Relaxed structures from a DFT study of Al substituting for Si at the Σ11 (113)[1-10] symmetric tilt grain boundary in fluorite CoSi2

They can include metastable forms and reference structures, such as a clean host or a free molecule. Learned potentials proposed many of the starting structures, and made any amorphous part.

A bicrystal and its third vector (AlCo60Si119), relaxed in r2SCAN:
180
Lattice="9.3966 6.233 0.0019 -5.638 6.233 0.0016 0.0005 0.0065 24.1787" pbc="T T T"
Si -1.753 3.026 0.036
Si 1.754 2.995 0.038
Si 3.634 9.229 0.039
Si 0.126 9.26 0.038
Si -3.772 4.717 1.103
Si 3.745 4.718 1.103
Si 0.013 4.781 1.132
Si 1.893 11.014 1.136
Si -1.89 6.441 1.386
Si 5.629 6.441 1.386
Si 0.01 0.152 1.489
Si 1.891 6.385 1.492
Co -1.872 4.108 2.03
Co 5.646 4.108 2.032
Co 1.871 4.043 2.054
Co 3.751 10.276 2.055
Si 1.882 1.765 2.293
Si -0.001 8.031 2.289
Si 3.764 7.998 2.294
Si 7.516 8.031 2.289
Si -0.011 3.49 3.29
Si 3.769 3.487 3.274
Si 1.869 9.722 3.292
Si 5.649 9.721 3.28
Co -0.003 1.213 3.484
Co -1.875 7.441 3.455
Co 1.878 7.446 3.486
Co 5.644 7.442 3.457
Si 1.874 5.193 4.046
Si 3.759 11.427 4.048
Si -1.879 5.201 4.052
Si 5.639 5.201 4.054
Si -3.752 6.879 4.73
Si -0.004 6.889 4.744
Si 3.768 6.879 4.732
Si 7.512 6.891 4.754
Co -3.757 4.629 5.25
Co 3.756 4.627 5.244
Co -0.004 4.635 5.258
Co 1.881 10.867 5.257
Si -1.875 8.556 5.549
Si -0.01 2.331 5.555
Si 1.877 8.562 5.558
Si 5.641 8.555 5.557
Si -1.882 4.064 6.445
Si 1.88 4.057 6.432
Si 5.636 4.05 6.428
Si 3.761 10.289 6.435
Co 1.877 1.751 6.729
Co 3.761 7.978 6.736
Co -0.001 7.987 6.764
Co 7.512 7.998 6.775
Si -3.767 5.742 7.244
Si 0.009 5.738 7.25
Si 3.75 5.734 7.246
Si 7.522 5.74 7.251
Si 0.001 1.199 7.954
Si -1.886 7.434 7.956
Si 1.886 7.424 7.958
Si 5.632 7.416 7.995
Co -1.877 5.206 8.502
Co 1.875 5.178 8.51
Co 5.634 5.154 8.461
Co 3.762 11.421 8.508
Si -1.888 2.914 8.739
Si 1.886 2.864 8.678
Si -0.008 9.121 8.739
Si 3.765 9.104 8.677
Si -3.678 4.635 9.7
Si -0.076 4.633 9.682
Si 3.833 4.604 9.7
Si 1.813 10.859 9.675
Co 0.027 2.349 9.996
Co -1.912 8.518 10.018
Co 1.91 8.576 10
Co 5.614 8.591 10.012
Si -0.039 0.073 10.489
Si 1.86 6.298 10.495
Si -1.869 6.164 10.613
Al 5.659 6.143 10.663
Co 1.866 4.017 10.772
Co 3.768 10.265 10.775
Si 1.872 1.558 10.957
Si 3.761 7.809 10.954
Si 0.007 7.962 10.96
Si 7.519 7.985 10.962
Co 0.064 5.661 12.019
Si 3.622 3.234 12.121
Si 0.111 3.26 12.127
Co -3.817 5.611 12.075
Co 3.625 5.596 12.101
Co 7.666 5.651 12.075
Si 2.022 9.494 12.129
Si 5.51 9.466 12.128
Si 1.865 1.486 13.225
Si 3.738 7.706 13.227
Si 0.012 7.783 13.194
Si 7.538 7.767 13.201
Si 5.647 6.033 13.45
Si -1.872 6.055 13.477
Si 1.851 6.118 13.603
Si 3.767 12.35 13.612
Co -1.888 8.388 14.123
Co 5.63 8.378 14.12
Co 0.012 2.224 14.154
Co 1.883 8.456 14.154
Si -3.756 4.458 14.379
Si -0.007 4.499 14.384
Si 3.749 4.468 14.377
Si 1.886 10.737 14.383
Si -1.893 2.771 15.367
Si 1.895 2.775 15.388
Si -0.016 9.011 15.369
Si 3.77 9.003 15.384
Co -1.887 5.053 15.548
Co 5.631 5.057 15.539
Co 1.875 5.05 15.59
Co 3.77 11.279 15.594
Si 0.003 1.068 16.143
Si -1.88 7.295 16.146
Si 1.882 7.303 16.145
Si 5.637 7.295 16.147
Si -3.75 5.604 16.847
Si -0.013 5.619 16.823
Si 3.763 5.602 16.84
Si 7.508 5.615 16.816
Co -0.003 7.871 17.344
Co 7.516 7.866 17.345
Co 1.883 1.626 17.356
Co 3.761 7.857 17.356
Si -1.883 3.938 17.642
Si 5.634 3.943 17.639
Si 1.885 3.932 17.654
Si 3.767 10.161 17.655
Si -0.001 2.208 18.525
Si -1.877 8.435 18.54
Si 1.877 8.441 18.527
Si 5.64 8.434 18.538
Co -0.001 4.517 18.824
Co 1.88 10.75 18.824
Co -3.754 4.498 18.866
Co 3.762 4.5 18.864
Si -3.764 6.755 19.349
Si 0.009 6.76 19.339
Si 3.753 6.755 19.348
Si 7.527 6.758 19.34
Si 1.875 5.07 20.048
Si 3.754 11.302 20.048
Si -1.872 5.07 20.053
Si 5.646 5.069 20.051
Co 0 1.084 20.601
Co -1.875 7.306 20.603
Co 1.879 7.318 20.604
Co 5.642 7.305 20.601
Si -0.007 3.4 20.769
Si 3.767 3.363 20.835
Si 1.873 9.633 20.771
Si 5.646 9.595 20.838
Si 1.951 1.637 21.775
Si -0.078 7.892 21.795
Si 3.831 7.869 21.775
Si 7.44 7.891 21.794
Co 1.849 3.92 22.092
Co -1.852 3.971 22.108
Co 5.666 3.972 22.108
Co 3.728 10.152 22.093
Si 1.904 6.199 22.58
Si 3.783 12.432 22.581
Si -1.889 6.34 22.704
Si 5.628 6.34 22.703
Co -0.002 2.24 22.868
Co 1.877 8.473 22.871
Si -3.765 4.539 23.049
Si 0.001 4.707 23.047
Si 3.753 4.539 23.05
Si 1.88 10.94 23.05
Co -3.832 6.837 24.108
Co 3.686 6.838 24.105
Co 0.061 6.899 24.158
Co 7.578 6.899 24.156

A bicrystal and its third vector (AlCo30Si59), relaxed in r2SCAN:
90
Lattice="7.5173 0 0.0002 1.8793 6.233 0.0031 0.0006 0.0119 24.1918" pbc="T T T"
Si 1.757 2.989 0.038
Si 5.764 3.019 0.038
Si 3.744 4.709 1.104
Si 7.53 4.773 1.135
Si 3.748 0.2 1.387
Si 7.528 0.144 1.493
Co 5.644 4.1 2.032
Co 1.87 4.036 2.054
Si 1.883 1.759 2.295
Si 5.637 1.79 2.29
Si 3.769 3.48 3.278
Si 7.506 3.482 3.291
Co 3.763 1.202 3.456
Co 7.515 1.206 3.486
Si 1.877 5.188 4.047
Si 5.639 5.194 4.054
Si 1.888 0.639 4.734
Si 5.633 0.649 4.749
Co 3.757 4.622 5.246
Co 7.518 4.627 5.255
Si 3.762 2.316 5.556
Si 7.512 2.323 5.56
Si 5.636 4.045 6.431
Si 1.881 4.051 6.434
Co 1.881 1.743 6.737
Co 5.635 1.749 6.769
Si 3.752 5.731 7.246
Si 7.527 5.731 7.25
Si 3.754 1.184 7.991
Si 7.521 1.19 7.959
Co 1.879 5.179 8.51
Co 5.641 5.163 8.46
Si 1.888 2.866 8.68
Si 5.63 2.895 8.738
Si 3.836 4.628 9.699
Si 7.449 4.626 9.674
Co 3.733 2.346 10.016
Co 7.548 2.341 10
Si 7.485 0.066 10.496
Al 5.663 6.144 10.673
Co 1.877 4.019 10.773
Si 1.878 1.57 10.956
Si 5.643 1.75 10.965
Si 3.622 3.237 12.13
Si 7.651 3.258 12.136
Co 3.625 5.605 12.117
Co 7.663 5.647 12.088
Si 1.861 1.483 13.236
Si 5.66 1.545 13.206
Si 5.648 6.039 13.463
Si 1.873 6.13 13.645
Co 3.751 2.152 14.127
Co 7.528 2.231 14.172
Si 3.753 4.467 14.39
Si 7.524 4.509 14.394
Si 1.897 2.777 15.399
Si 5.622 2.778 15.378
Co 1.887 5.05 15.618
Co 5.632 5.059 15.551
Si 3.759 1.066 16.155
Si 7.521 1.072 16.159
Si 7.505 5.62 16.833
Si 3.771 5.606 16.859
Co 1.885 1.626 17.369
Co 5.636 1.64 17.354
Si 1.887 3.93 17.673
Si 5.635 3.945 17.652
Si 7.518 2.212 18.538
Si 3.762 2.206 18.55
Co 7.516 4.521 18.838
Co 3.765 4.503 18.88
Si 5.647 0.53 19.35
Si 1.873 0.526 19.36
Si 1.875 5.073 20.06
Si 5.647 5.074 20.066
Co 3.762 1.076 20.614
Co 7.517 1.09 20.616
Si 3.767 3.365 20.849
Si 7.51 3.404 20.782
Si 1.952 1.639 21.789
Si 5.56 1.662 21.807
Co 1.849 3.923 22.105
Co 5.666 3.974 22.123
Si 1.904 6.202 22.592
Si 3.749 0.11 22.715
Co 7.516 2.244 22.883
Si 3.753 4.542 23.063
Si 7.519 4.71 23.061
Co 1.807 0.607 24.118
Co 5.699 0.668 24.17
